Relaxed structures from a DFT study of these cases:
- dicarbonyl(cyclopentadienyl)cobalt adsorbed on methylated amorphous SiO2 (a model of SiOCH), with 2.8 Si-CH3 and 1.4 OH per nm²
- the reaction O-H* + CoCp(CO)2 → O-Co(CO)2* + CpH (CoCp(CO)2 = dicarbonyl(cyclopentadienyl)cobalt) on methylated amorphous SiO2 (a model of SiOCH), with 2.8 Si-CH3 and 1.4 OH per nm²
- the reaction CoCp(CO)2 → Co(C5H5)(CO)* + CO (CoCp(CO)2 = dicarbonyl(cyclopentadienyl)cobalt) on methylated amorphous SiO2 (a model of SiOCH), with 2.8 Si-CH3 and 1.4 OH per nm²

They can include metastable forms and reference structures, such as a clean host or a free molecule. Learned potentials proposed many of the starting structures, and made any amorphous part.

A slab (C11CoH25O58Si29), relaxed in r2SCAN+rVV10 with the first 34 atoms held:
124
Lattice="12.0481 0 0 -0.1842 12.0409 0 0 0 32.5" pbc="T T F"
H 6.495 8.504 6
H 1.397 2.37 6.221
H 5.891 4.253 6.189
H 11.44 11.547 6.236
O 0.269 11.59 6.618
O 0.771 2.226 6.933
O 8.161 3.645 7.092
H 10.634 4.226 7.212
Si 6.606 3.958 7.436
Si 6.571 8.685 7.449
Si 0.771 0.764 7.654
O 7.192 10.182 7.744
H 2.94 4.14 7.884
Si 9.444 3.98 8.027
O 5.941 2.668 8.148
O 7.549 7.546 8.092
O 5.076 8.57 8.086
O 2.237 0.405 8.21
O 6.488 5.182 8.481
O 9.145 0.083 8.704
O 11.695 0.874 8.784
O 9.067 5.368 8.81
O 3.884 10.753 8.875
O 9.703 2.679 8.951
Si 7.654 6.183 8.968
Si 7.948 10.878 9
Si 3.326 0.06 9.346
Si 10.2 1.178 9.301
Si 4.285 9.267 9.312
O 8.806 9.659 9.647
O 2.968 8.441 9.835
O 6.863 11.426 10.101
O 5.329 9.28 10.562
O 2.308 11.819 10.685
Si 3.016 4.298 9.332
O 2.999 5.892 9.475
O 4.472 1.166 9.666
Si 5.369 2.517 9.672
O 4.385 3.748 9.989
O 1.807 3.587 10.152
O 7.302 6.464 10.515
Si 2.849 7.025 10.587
O 6.538 2.634 10.815
O 10.323 1.08 10.903
Si 9.2 9.474 11.213
O 1.415 6.794 11.312
O 11.731 3.243 11.546
O 10.682 10.013 11.476
O 4.139 7.036 11.579
Si 1.3 3.312 11.666
O 9.011 7.962 11.722
Si 7.097 11.468 11.714
Si 10.473 2.315 11.939
O 9.052 3.147 11.889
Si 4.968 8.403 11.919
Si 7.581 2.415 12.043
Si 7.661 7.09 11.955
Si 2.001 0.291 12.126
O 7.935 0.85 12.052
O 8.184 10.357 12.097
O 1.973 1.927 12.228
O 0.309 11.836 12.317
O 6.409 7.981 12.517
O 1.675 4.566 12.65
O 5.871 11.274 12.749
Si 1.166 6.119 12.774
Si 11.452 10.589 12.77
O 3.978 9.252 12.871
O 7.959 5.961 13.044
O 0.326 9.354 13.246
O 2.729 11.61 13.254
O 10.789 1.786 13.422
O 11.705 6.128 13.373
O 7.078 2.749 13.549
H 9.23 3.933 13.712
O 1.941 7.163 13.768
O 4.46 4.881 13.904
O 10.444 11.213 13.896
Si 3.356 10.28 13.96
Si 1.147 8.484 14.344
Si 5.973 11.244 14.414
Si 10.323 0.668 14.504
H 3.677 1.468 14.58
O 9.192 4.309 14.602
Si 8.495 5.79 14.575
H 7.023 9.096 14.736
H 8.269 10.337 14.712
O 8.772 0.965 14.795
O 6.235 0.726 14.945
Si 7.402 1.854 14.911
H 1.203 2.527 14.871
C 4.016 4.402 14.851
Si 11.272 6.529 14.932
O 9.686 6.866 14.9
O 2.268 9.508 14.89
O 4.527 10.738 14.947
C 7.263 10.111 15.057
O 0.039 7.9 15.364
C 3.226 1.77 15.51
H 6.314 5.385 15.624
C 1.904 2.322 15.666
C 7.161 6.041 15.808
H 6.806 7.072 15.76
O 11.089 0.869 15.913
H 11.32 4.258 15.873
H 12.036 0.723 15.977
H 0.8 5.129 16.133
C 11.759 5.223 16.124
H 7.249 10.136 16.149
Co 3.377 3.664 16.264
C 7.342 2.748 16.509
H 6.423 3.327 16.616
H 8.203 3.393 16.657
C 3.841 1.685 16.787
H 7.522 5.865 16.823
H 4.822 1.292 16.987
C 1.731 2.622 17.031
H 11.444 5.501 17.133
C 3.635 5.065 17.223
H 7.345 1.984 17.292
H 0.864 3.079 17.479
C 2.94 2.253 17.719
O 3.813 6.009 17.856
H 3.118 2.384 18.775

A slab (C11CoH25O58Si29), relaxed in r2SCAN+rVV10 with the first 34 atoms held:
124
Lattice="12.0481 0 0 -0.1842 12.0409 0 0 0 32.5" pbc="T T F"
H 6.495 8.504 6
H 1.397 2.37 6.221
H 5.891 4.253 6.189
H 11.44 11.547 6.236
O 0.269 11.59 6.618
O 0.771 2.226 6.933
O 8.161 3.645 7.092
H 10.634 4.226 7.212
Si 6.606 3.958 7.436
Si 6.571 8.685 7.449
Si 0.771 0.764 7.654
O 7.192 10.182 7.744
H 2.94 4.14 7.884
Si 9.444 3.98 8.027
O 5.941 2.668 8.148
O 7.549 7.546 8.092
O 5.076 8.57 8.086
O 2.237 0.405 8.21
O 6.488 5.182 8.481
O 9.145 0.083 8.704
O 11.695 0.874 8.784
O 9.067 5.368 8.81
O 3.884 10.753 8.875
O 9.703 2.679 8.951
Si 7.654 6.183 8.968
Si 7.948 10.878 9
Si 3.326 0.06 9.346
Si 10.2 1.178 9.301
Si 4.285 9.267 9.312
O 8.806 9.659 9.647
O 2.968 8.441 9.835
O 6.863 11.426 10.101
O 5.329 9.28 10.562
O 2.308 11.819 10.685
Si 3.015 4.298 9.332
O 2.997 5.892 9.476
O 4.472 1.166 9.667
Si 5.369 2.517 9.673
O 4.386 3.749 9.989
O 1.807 3.587 10.153
O 7.3 6.466 10.514
Si 2.849 7.025 10.587
O 6.537 2.634 10.816
O 10.323 1.079 10.903
Si 9.2 9.474 11.213
O 1.415 6.797 11.313
O 11.73 3.242 11.545
O 10.682 10.012 11.476
O 4.139 7.036 11.58
Si 1.299 3.312 11.667
O 9.01 7.962 11.722
Si 7.097 11.468 11.714
Si 10.473 2.314 11.938
O 9.052 3.147 11.889
Si 4.968 8.403 11.919
Si 7.581 2.414 12.044
Si 7.66 7.09 11.954
Si 2.001 0.292 12.125
O 7.935 0.849 12.052
O 8.185 10.357 12.098
O 1.973 1.927 12.23
O 0.308 11.838 12.314
O 6.409 7.981 12.518
O 1.67 4.567 12.65
O 5.871 11.274 12.75
Si 1.162 6.12 12.774
Si 11.454 10.589 12.768
O 3.978 9.251 12.872
O 7.958 5.958 13.039
O 0.332 9.356 13.24
O 2.727 11.609 13.254
O 10.789 1.786 13.422
O 11.699 6.134 13.369
O 7.083 2.747 13.552
H 9.23 3.932 13.712
O 4.491 4.814 13.831
O 1.938 7.16 13.771
O 10.448 11.212 13.896
Si 3.355 10.279 13.96
Si 1.146 8.485 14.344
Si 5.973 11.243 14.415
Si 10.327 0.667 14.504
H 3.655 1.438 14.594
O 9.195 4.311 14.601
Si 8.491 5.789 14.571
H 7.025 9.093 14.735
H 8.269 10.336 14.716
O 8.775 0.959 14.797
C 4.044 4.364 14.791
O 6.237 0.724 14.948
Si 7.406 1.85 14.913
H 1.19 2.519 14.889
Si 11.265 6.535 14.928
O 9.678 6.869 14.898
O 2.268 9.507 14.892
O 4.526 10.739 14.947
C 7.263 10.108 15.058
O 0.032 7.907 15.359
C 3.218 1.767 15.521
H 6.32 5.348 15.624
C 1.9 2.329 15.68
H 6.76 7.052 15.718
C 7.147 6.034 15.795
O 11.095 0.871 15.911
H 11.323 4.263 15.866
H -0.004 0.741 15.972
H 0.799 5.142 16.123
C 11.757 5.229 16.118
Co 3.388 3.678 16.222
H 7.246 10.133 16.15
C 7.35 2.744 16.512
H 6.429 3.318 16.623
H 8.208 3.393 16.655
C 3.849 1.71 16.792
H 7.507 5.894 16.816
H 4.831 1.315 16.988
C 1.749 2.665 17.039
C 3.621 5.122 17.123
H 11.444 5.505 17.129
H 7.362 1.98 17.294
H 0.891 3.137 17.489
C 2.965 2.305 17.721
O 3.78 6.097 17.713
H 3.158 2.462 18.771

A slab (C11CoH25O58Si29), relaxed in r2SCAN+rVV10 with the first 34 atoms held:
124
Lattice="12.0481 0 0 -0.1842 12.0409 0 0 0 32.5" pbc="T T F"
H 6.495 8.504 6
H 1.397 2.37 6.221
H 5.891 4.253 6.189
H 11.44 11.547 6.236
O 0.269 11.59 6.618
O 0.771 2.226 6.933
O 8.161 3.645 7.092
H 10.634 4.226 7.212
Si 6.606 3.958 7.436
Si 6.571 8.685 7.449
Si 0.771 0.764 7.654
O 7.192 10.182 7.744
H 2.94 4.14 7.884
Si 9.444 3.98 8.027
O 5.941 2.668 8.148
O 7.549 7.546 8.092
O 5.076 8.57 8.086
O 2.237 0.405 8.21
O 6.488 5.182 8.481
O 9.145 0.083 8.704
O 11.695 0.874 8.784
O 9.067 5.368 8.81
O 3.884 10.753 8.875
O 9.703 2.679 8.951
Si 7.654 6.183 8.968
Si 7.948 10.878 9
Si 3.326 0.06 9.346
Si 10.2 1.178 9.301
Si 4.285 9.267 9.312
O 8.806 9.659 9.647
O 2.968 8.441 9.835
O 6.863 11.426 10.101
O 5.329 9.28 10.562
O 2.308 11.819 10.685
Si 3.011 4.298 9.333
O 3.002 5.892 9.475
O 4.473 1.165 9.664
Si 5.367 2.517 9.67
O 4.381 3.746 9.99
O 1.801 3.593 10.156
O 7.302 6.469 10.514
Si 2.849 7.025 10.586
O 6.54 2.64 10.806
O 10.329 1.086 10.905
Si 9.21 9.478 11.209
O 1.414 6.795 11.308
O 10.698 10.009 11.456
O 11.731 3.252 11.562
O 4.14 7.032 11.583
Si 1.302 3.315 11.674
O 9.016 7.968 11.721
Si 7.1 11.465 11.713
Si 10.474 2.319 11.943
O 9.05 3.149 11.889
Si 4.965 8.406 11.919
O 7.933 0.851 12.045
Si 7.58 2.415 12.033
Si 7.667 7.097 11.951
Si 2.011 0.292 12.134
O 8.198 10.363 12.094
O 1.972 1.928 12.226
O 0.32 11.828 12.331
O 6.407 7.977 12.519
O 1.691 4.571 12.652
O 5.879 11.259 12.748
Si 1.163 6.119 12.769
Si 11.456 10.58 12.761
O 3.962 9.255 12.855
O 7.98 5.962 13.031
O 0.313 9.34 13.251
O 2.745 11.626 13.265
O 10.777 1.786 13.429
O 11.699 6.127 13.362
O 7.063 2.752 13.534
H 9.209 3.911 13.732
O 1.938 7.158 13.767
O 10.414 11.189 13.866
Si 3.356 10.283 13.958
Si 1.145 8.478 14.349
Si 5.973 11.241 14.416
Si 10.31 0.644 14.48
O 9.158 4.291 14.619
Si 8.488 5.784 14.57
H 8.282 10.35 14.712
O 8.759 0.962 14.772
H 7.038 9.11 14.766
O 6.211 0.731 14.927
Si 7.387 1.844 14.892
H 1.452 2.079 14.95
Si 11.283 6.507 14.932
O 9.692 6.832 14.929
O 2.269 9.502 14.882
O 4.544 10.692 14.941
H 4.109 2.487 15.081
C 7.28 10.131 15.068
H 6.211 5.506 15.437
O 0.041 7.882 15.368
C 7.097 6.066 15.737
H 6.837 7.126 15.737
O 11.164 0.814 15.842
C 2.019 2.36 15.823
H 11.407 4.205 15.778
C 3.404 2.582 15.892
H 0.841 5.117 16.118
C 11.798 5.174 16.084
H 11.552 0.026 16.236
H 7.266 10.178 16.16
C 7.325 2.759 16.479
H 6.546 3.518 16.476
H 8.274 3.239 16.706
H 7.359 5.793 16.76
C 1.472 2.534 17.147
H 11.452 5.386 17.098
Co 2.864 1.021 17.183
O 0.785 10.921 17.234
C 1.59 11.752 17.226
H 7.096 2.034 17.264
C 3.72 2.882 17.264
H 0.432 2.403 17.401
C 4.248 0.09 17.6
H 4.708 3.069 17.654
O 4.996 11.523 17.891
C 2.518 2.9 18.025
H 2.432 3.106 19.08

A slab (C11CoH25O58Si29), relaxed in r2SCAN+rVV10 with the first 34 atoms held:
124
Lattice="12.0481 0 0 -0.1842 12.0409 0 0 0 32.5" pbc="T T F"
H 6.495 8.504 6
H 1.397 2.37 6.221
H 5.891 4.253 6.189
H 11.44 11.547 6.236
O 0.269 11.59 6.618
O 0.771 2.226 6.933
O 8.161 3.645 7.092
H 10.634 4.226 7.212
Si 6.606 3.958 7.436
Si 6.571 8.685 7.449
Si 0.771 0.764 7.654
O 7.192 10.182 7.744
H 2.94 4.14 7.884
Si 9.444 3.98 8.027
O 5.941 2.668 8.148
O 7.549 7.546 8.092
O 5.076 8.57 8.086
O 2.237 0.405 8.21
O 6.488 5.182 8.481
O 9.145 0.083 8.704
O 11.695 0.874 8.784
O 9.067 5.368 8.81
O 3.884 10.753 8.875
O 9.703 2.679 8.951
Si 7.654 6.183 8.968
Si 7.948 10.878 9
Si 3.326 0.06 9.346
Si 10.2 1.178 9.301
Si 4.285 9.267 9.312
O 8.806 9.659 9.647
O 2.968 8.441 9.835
O 6.863 11.426 10.101
O 5.329 9.28 10.562
O 2.308 11.819 10.685
Si 3.02 4.297 9.33
O 3.015 5.892 9.463
O 4.473 1.164 9.662
Si 5.369 2.514 9.672
O 4.388 3.746 9.99
O 1.808 3.594 10.15
O 7.295 6.467 10.512
Si 2.854 7.021 10.576
O 6.536 2.62 10.816
O 10.325 1.085 10.903
Si 9.2 9.476 11.214
O 1.415 6.784 11.289
O 11.727 3.26 11.529
O 10.678 10.018 11.495
O 4.138 7.033 11.577
Si 1.299 3.309 11.662
O 9.01 7.961 11.717
Si 7.093 11.463 11.715
Si 10.469 2.334 11.923
O 9.039 3.153 11.872
Si 7.657 7.097 11.947
Si 4.962 8.404 11.917
Si 7.579 2.404 12.042
Si 2.008 0.288 12.135
O 7.94 0.84 12.063
O 8.175 10.346 12.097
O 1.962 1.922 12.216
O 0.323 11.815 12.341
O 6.403 7.981 12.519
O 1.684 4.562 12.646
O 5.865 11.265 12.747
Si 1.172 6.113 12.752
Si 11.433 10.596 12.8
O 3.968 9.248 12.866
O 7.956 5.967 13.036
O 11.711 6.122 13.35
O 0.263 9.339 13.311
O 2.741 11.615 13.266
O 10.774 1.819 13.409
O 7.088 2.738 13.55
H 9.171 3.912 13.718
O 1.947 7.164 13.739
O 4.494 4.793 13.862
O 10.419 11.248 13.901
Si 3.355 10.277 13.962
Si 1.143 8.463 14.353
Si 5.971 11.234 14.412
Si 10.344 0.713 14.512
O 9.148 4.303 14.602
Si 8.499 5.802 14.56
H 7.086 9.103 14.669
H 8.285 10.386 14.74
O 6.243 0.709 14.945
O 8.797 0.996 14.855
Si 7.397 1.845 14.918
C 4.048 4.607 14.904
Si 11.285 6.477 14.917
O 9.708 6.857 14.887
O 2.269 9.489 14.888
C 7.278 10.109 15.042
O 4.537 10.701 14.953
O 0.092 7.811 15.401
O 2.051 1.934 15.634
H 6.356 5.401 15.683
H 6.791 7.115 15.668
H 0.094 1.09 15.791
H 11.144 4.195 15.811
C 7.179 6.102 15.796
O 11.197 0.928 15.867
C 2.615 2.885 15.968
H 0.722 4.878 15.976
C 11.703 5.097 16.052
H 7.231 10.089 16.134
C 7.239 2.76 16.497
H 6.267 3.255 16.537
Co 3.391 4.324 16.47
H 8.033 3.48 16.667
H 7.573 6.025 16.811
H 4.484 6.881 16.873
H 11.491 5.378 17.087
H 1.833 6.611 17.19
H 7.261 2.014 17.295
C 3.992 6.069 17.388
C 2.585 5.93 17.554
C 4.65 4.967 18.029
H 5.714 4.808 18.083
C 2.368 4.705 18.226
C 3.649 4.117 18.53
H 1.41 4.268 18.46
H 3.803 3.175 19.032

A slab (C11CoH25O58Si29), relaxed in r2SCAN+rVV10 with the first 34 atoms held:
124
Lattice="12.0481 0 0 -0.1842 12.0409 0 0 0 32.5" pbc="T T F"
H 6.495 8.504 6
H 1.397 2.37 6.221
H 5.891 4.253 6.189
H 11.44 11.547 6.236
O 0.269 11.59 6.618
O 0.771 2.226 6.933
O 8.161 3.645 7.092
H 10.634 4.226 7.212
Si 6.606 3.958 7.436
Si 6.571 8.685 7.449
Si 0.771 0.764 7.654
O 7.192 10.182 7.744
H 2.94 4.14 7.884
Si 9.444 3.98 8.027
O 5.941 2.668 8.148
O 7.549 7.546 8.092
O 5.076 8.57 8.086
O 2.237 0.405 8.21
O 6.488 5.182 8.481
O 9.145 0.083 8.704
O 11.695 0.874 8.784
O 9.067 5.368 8.81
O 3.884 10.753 8.875
O 9.703 2.679 8.951
Si 7.654 6.183 8.968
Si 7.948 10.878 9
Si 3.326 0.06 9.346
Si 10.2 1.178 9.301
Si 4.285 9.267 9.312
O 8.806 9.659 9.647
O 2.968 8.441 9.835
O 6.863 11.426 10.101
O 5.329 9.28 10.562
O 2.308 11.819 10.685
Si 3.019 4.302 9.331
O 3.015 5.896 9.471
O 4.473 1.165 9.665
Si 5.37 2.515 9.672
O 4.385 3.746 9.991
O 1.805 3.605 10.155
O 7.299 6.471 10.511
Si 2.847 7.025 10.586
O 6.539 2.632 10.813
O 10.329 1.086 10.903
Si 9.205 9.479 11.212
O 1.407 6.779 11.298
O 11.733 3.257 11.548
O 10.685 10.026 11.471
O 4.132 7.037 11.589
Si 1.303 3.319 11.668
O 9.017 7.966 11.719
Si 7.098 11.467 11.713
Si 10.476 2.324 11.936
O 9.05 3.15 11.885
Si 7.667 7.095 11.949
Si 4.966 8.406 11.921
Si 7.582 2.412 12.041
Si 2.011 0.296 12.131
O 7.939 0.848 12.051
O 8.185 10.355 12.097
O 1.978 1.933 12.219
O 0.319 11.839 12.327
O 6.408 7.976 12.517
O 1.689 4.569 12.66
O 5.872 11.27 12.747
Si 1.159 6.122 12.77
Si 11.448 10.6 12.772
O 3.975 9.258 12.868
O 7.976 5.954 13.021
O 0.304 9.356 13.256
O 2.743 11.626 13.262
O 10.788 1.8 13.42
O 11.705 6.107 13.388
O 7.071 2.747 13.544
H 9.235 3.92 13.718
O 1.93 7.18 13.745
O 10.432 11.228 13.885
Si 3.356 10.285 13.962
Si 1.139 8.488 14.346
Si 5.977 11.237 14.411
Si 10.324 0.682 14.501
H 3.914 2.017 14.576
O 9.185 4.301 14.605
Si 8.485 5.78 14.561
H 7.046 9.096 14.731
H 8.28 10.349 14.709
O 8.773 0.975 14.798
O 6.235 0.719 14.941
Si 7.396 1.853 14.912
H 1.554 3.268 14.918
Si 11.264 6.519 14.944
O 9.674 6.854 14.906
O 2.259 9.517 14.885
O 4.536 10.72 14.95
C 7.277 10.112 15.052
H 6.245 5.38 15.441
O 0.038 7.888 15.366
C 3.309 1.993 15.468
C 2.05 2.656 15.656
C 7.086 6.015 15.723
H 6.744 7.051 15.688
H 0.008 0.828 15.945
O 11.098 0.876 15.904
H 11.355 4.236 15.852
O 3.553 6.105 16.147
H 7.262 10.137 16.144
C 11.712 5.218 16.161
H 0.745 5.187 16.308
C 7.305 2.753 16.501
C 3.484 5.008 16.49
H 6.39 3.342 16.57
C 3.626 1.34 16.672
H 8.167 3.389 16.677
H 7.358 5.791 16.756
H 4.52 0.773 16.865
C 1.564 2.367 16.969
Co 3.38 3.385 17.035
H 11.264 5.455 17.13
H 7.264 1.996 17.29
H 0.641 2.718 17.401
C 2.555 1.581 17.605
C 4.363 3.717 18.401
H 2.523 1.224 18.623
O 5.034 3.941 19.308

A slab (C11CoH25O58Si29), relaxed in r2SCAN+rVV10 with the first 34 atoms held:
124
Lattice="12.0481 0 0 -0.1842 12.0409 0 0 0 32.5" pbc="T T F"
H 6.495 8.504 6
H 1.397 2.37 6.221
H 5.891 4.253 6.189
H 11.44 11.547 6.236
O 0.269 11.59 6.618
O 0.771 2.226 6.933
O 8.161 3.645 7.092
H 10.634 4.226 7.212
Si 6.606 3.958 7.436
Si 6.571 8.685 7.449
Si 0.771 0.764 7.654
O 7.192 10.182 7.744
H 2.94 4.14 7.884
Si 9.444 3.98 8.027
O 5.941 2.668 8.148
O 7.549 7.546 8.092
O 5.076 8.57 8.086
O 2.237 0.405 8.21
O 6.488 5.182 8.481
O 9.145 0.083 8.704
O 11.695 0.874 8.784
O 9.067 5.368 8.81
O 3.884 10.753 8.875
O 9.703 2.679 8.951
Si 7.654 6.183 8.968
Si 7.948 10.878 9
Si 3.326 0.06 9.346
Si 10.2 1.178 9.301
Si 4.285 9.267 9.312
O 8.806 9.659 9.647
O 2.968 8.441 9.835
O 6.863 11.426 10.101
O 5.329 9.28 10.562
O 2.308 11.819 10.685
Si 3.011 4.298 9.333
O 3.001 5.892 9.475
O 4.473 1.165 9.665
Si 5.367 2.517 9.67
O 4.381 3.746 9.99
O 1.8 3.594 10.156
O 7.302 6.47 10.514
Si 2.849 7.025 10.587
O 6.539 2.641 10.807
O 10.329 1.086 10.905
Si 9.21 9.478 11.208
O 1.414 6.796 11.309
O 10.699 10.009 11.455
O 11.732 3.251 11.564
O 4.14 7.032 11.583
Si 1.303 3.315 11.675
O 9.016 7.968 11.722
Si 7.101 11.466 11.713
Si 10.474 2.318 11.944
O 9.051 3.149 11.891
Si 4.965 8.406 11.919
O 7.933 0.852 12.043
Si 7.58 2.415 12.034
Si 7.666 7.098 11.95
Si 2.012 0.292 12.134
O 8.199 10.364 12.094
O 1.974 1.928 12.225
O 0.321 11.829 12.331
O 6.407 7.978 12.519
O 1.69 4.571 12.653
O 5.88 11.259 12.749
Si 1.163 6.119 12.771
Si 11.458 10.579 12.759
O 3.962 9.255 12.855
O 7.979 5.961 13.029
O 0.318 9.34 13.246
O 2.746 11.626 13.265
O 10.777 1.783 13.429
O 11.699 6.128 13.363
O 7.064 2.751 13.536
H 9.208 3.911 13.734
O 1.938 7.157 13.769
O 10.418 11.186 13.866
Si 3.356 10.283 13.958
Si 1.145 8.479 14.348
Si 5.974 11.241 14.417
Si 10.31 0.64 14.479
O 9.156 4.293 14.621
Si 8.486 5.785 14.569
H 8.282 10.35 14.72
O 8.758 0.954 14.766
H 7.038 9.11 14.763
O 6.21 0.731 14.927
Si 7.389 1.841 14.891
H 1.422 2.068 14.92
Si 11.28 6.512 14.931
O 9.688 6.835 14.926
O 2.269 9.503 14.882
O 4.544 10.692 14.942
H 4.081 2.48 15.009
C 7.279 10.129 15.07
H 6.211 5.5 15.442
O 0.038 7.888 15.365
C 7.095 6.069 15.735
H 6.828 7.127 15.724
O 11.159 0.813 15.843
C 2.001 2.361 15.782
C 3.387 2.585 15.828
H 11.393 4.215 15.79
H 0.835 5.119 16.117
C 11.793 5.183 16.089
H 11.549 0.028 16.24
H 7.259 10.172 16.162
C 7.342 2.75 16.483
H 6.583 3.53 16.484
H 8.302 3.206 16.713
H 7.361 5.809 16.76
Co 2.866 1.043 17.15
C 1.47 2.556 17.109
H 11.453 5.403 17.103
C 3.721 2.905 17.191
O 0.796 10.936 17.229
C 1.598 11.77 17.209
H 7.094 2.027 17.263
H 0.435 2.43 17.378
C 4.256 0.13 17.583
H 4.713 3.096 17.566
O 5.013 11.584 17.886
C 2.528 2.935 17.968
H 2.456 3.157 19.02

A slab (C4H20O56Si29), relaxed in r2SCAN+rVV10 with the first 34 atoms held:
109
Lattice="12.0481 0 0 -0.1842 12.0409 0 0 0 32.5" pbc="T T F"
H 6.495 8.504 6
H 1.397 2.37 6.221
H 5.891 4.253 6.189
H 11.44 11.547 6.236
O 0.269 11.59 6.618
O 0.771 2.226 6.933
O 8.161 3.645 7.092
H 10.634 4.226 7.212
Si 6.606 3.958 7.436
Si 6.571 8.685 7.449
Si 0.771 0.764 7.654
O 7.192 10.182 7.744
H 2.94 4.14 7.884
Si 9.444 3.98 8.027
O 5.941 2.668 8.148
O 7.549 7.546 8.092
O 5.076 8.57 8.086
O 2.237 0.405 8.21
O 6.488 5.182 8.481
O 9.145 0.083 8.704
O 11.695 0.874 8.784
O 9.067 5.368 8.81
O 3.884 10.753 8.875
O 9.703 2.679 8.951
Si 7.654 6.183 8.968
Si 7.948 10.878 9
Si 3.326 0.06 9.346
Si 10.2 1.178 9.301
Si 4.285 9.267 9.312
O 8.806 9.659 9.647
O 2.968 8.441 9.835
O 6.863 11.426 10.101
O 5.329 9.28 10.562
O 2.308 11.819 10.685
Si 3.014 4.297 9.331
O 3.009 5.892 9.47
O 4.473 1.164 9.663
Si 5.367 2.515 9.67
O 4.382 3.745 9.99
O 1.801 3.596 10.151
O 7.307 6.465 10.516
Si 2.849 7.024 10.582
O 6.538 2.629 10.808
O 10.325 1.085 10.904
Si 9.202 9.482 11.212
O 1.408 6.795 11.294
O 11.728 3.255 11.549
O 10.681 10.031 11.474
O 4.136 7.032 11.582
Si 1.3 3.315 11.668
O 9.019 7.97 11.72
Si 7.092 11.467 11.715
Si 10.469 2.326 11.933
O 9.043 3.151 11.877
Si 4.968 8.402 11.918
Si 7.577 2.413 12.038
Si 7.675 7.093 11.952
Si 2.009 0.295 12.132
O 7.93 0.848 12.062
O 8.18 10.356 12.097
O 1.969 1.929 12.216
O 0.319 11.832 12.335
O 6.409 7.967 12.517
O 1.689 4.574 12.643
O 5.863 11.263 12.743
Si 1.16 6.121 12.756
Si 11.439 10.6 12.778
O 3.972 9.248 12.866
O 8.002 5.964 13.034
O 0.281 9.349 13.276
O 2.737 11.62 13.264
O 10.766 1.801 13.419
O 11.7 6.126 13.36
O 7.066 2.762 13.537
H 9.214 3.892 13.739
O 1.935 7.17 13.745
O 10.42 11.23 13.893
Si 3.354 10.28 13.956
Si 1.135 8.476 14.345
Si 5.964 11.248 14.41
Si 10.309 0.688 14.504
O 9.165 4.277 14.624
Si 8.5 5.771 14.576
H 7.062 9.117 14.704
H 8.277 10.387 14.73
O 8.769 1.015 14.827
O 6.219 0.73 14.925
Si 7.372 1.869 14.908
Si 11.301 6.481 14.94
O 2.257 9.507 14.88
O 4.53 10.712 14.949
O 9.71 6.807 14.956
C 7.271 10.13 15.051
H 6.225 5.474 15.424
O 0.058 7.858 15.38
C 7.098 6.054 15.727
H 6.823 7.11 15.705
H 11.417 4.173 15.788
O 11.127 0.868 15.889
H 11.946 0.387 16.008
H 0.88 5.061 16.06
C 11.838 5.136 16.071
H 7.236 10.133 16.143
C 7.236 2.772 16.496
H 6.329 3.375 16.541
H 8.097 3.401 16.7
H 7.349 5.799 16.757
H 11.538 5.357 17.098
H 7.164 2.013 17.279

A slab (C6CoH19O58Si29), relaxed in r2SCAN+rVV10 with the first 34 atoms held:
113
Lattice="12.0481 0 0 -0.1842 12.0409 0 0 0 32.5" pbc="T T F"
H 6.495 8.504 6
H 1.397 2.37 6.221
H 5.891 4.253 6.189
H 11.44 11.547 6.236
O 0.269 11.59 6.618
O 0.771 2.226 6.933
O 8.161 3.645 7.092
H 10.634 4.226 7.212
Si 6.606 3.958 7.436
Si 6.571 8.685 7.449
Si 0.771 0.764 7.654
O 7.192 10.182 7.744
H 2.94 4.14 7.884
Si 9.444 3.98 8.027
O 5.941 2.668 8.148
O 7.549 7.546 8.092
O 5.076 8.57 8.086
O 2.237 0.405 8.21
O 6.488 5.182 8.481
O 9.145 0.083 8.704
O 11.695 0.874 8.784
O 9.067 5.368 8.81
O 3.884 10.753 8.875
O 9.703 2.679 8.951
Si 7.654 6.183 8.968
Si 7.948 10.878 9
Si 3.326 0.06 9.346
Si 10.2 1.178 9.301
Si 4.285 9.267 9.312
O 8.806 9.659 9.647
O 2.968 8.441 9.835
O 6.863 11.426 10.101
O 5.329 9.28 10.562
O 2.308 11.819 10.685
Si 3.018 4.298 9.331
O 3.012 5.893 9.471
O 4.472 1.164 9.662
Si 5.369 2.514 9.672
O 4.387 3.746 9.99
O 1.806 3.596 10.15
O 7.306 6.462 10.517
Si 2.849 7.024 10.582
O 6.534 2.621 10.817
O 10.328 1.088 10.903
Si 9.202 9.477 11.211
O 1.407 6.795 11.291
O 11.725 3.268 11.534
O 10.683 10.02 11.47
O 4.134 7.034 11.586
Si 1.296 3.32 11.664
O 9.02 7.964 11.718
Si 7.095 11.465 11.715
Si 10.467 2.337 11.923
O 9.04 3.156 11.864
Si 4.969 8.402 11.919
Si 7.582 2.407 12.041
Si 7.675 7.089 11.953
Si 2 0.295 12.129
O 7.942 0.843 12.063
O 8.175 10.346 12.095
O 1.955 1.929 12.215
O 0.313 11.828 12.332
O 6.409 7.964 12.517
O 1.683 4.577 12.642
O 5.866 11.272 12.746
Si 1.158 6.125 12.755
Si 11.428 10.601 12.778
O 3.978 9.253 12.869
O 8.004 5.964 13.038
O 0.269 9.354 13.29
O 2.735 11.625 13.26
O 10.766 1.824 13.411
O 11.699 6.132 13.359
O 7.091 2.749 13.549
H 9.213 3.888 13.742
O 1.932 7.176 13.742
O 10.384 11.236 13.86
Si 3.353 10.286 13.954
Si 1.133 8.481 14.349
Si 5.966 11.248 14.413
Si 10.341 0.696 14.494
O 9.18 4.281 14.624
Si 8.505 5.771 14.578
H 7.054 9.106 14.694
H 8.27 10.376 14.729
O 6.243 0.724 14.942
O 8.8 1.005 14.856
Si 7.401 1.858 14.921
Si 11.304 6.481 14.94
O 2.259 9.51 14.881
O 4.523 10.73 14.948
O 9.713 6.806 14.965
C 7.264 10.117 15.048
O 2.713 2.728 15.257
H 6.235 5.451 15.435
O 0.064 7.854 15.389
C 1.983 1.932 15.642
H 11.448 4.161 15.743
C 7.101 6.046 15.729
H 6.812 7.098 15.697
O 11.273 0.851 15.801
H 0.895 5.072 16.055
C 11.851 5.124 16.056
H 7.227 10.114 16.141
Co 0.903 0.785 16.227
C 7.256 2.769 16.505
H 6.338 3.356 16.545
H 8.106 3.415 16.704
H 7.357 5.805 16.761
C 2.244 0.113 17.053
H 11.532 5.315 17.083
H 7.197 2.014 17.293
O 2.946 11.704 17.622
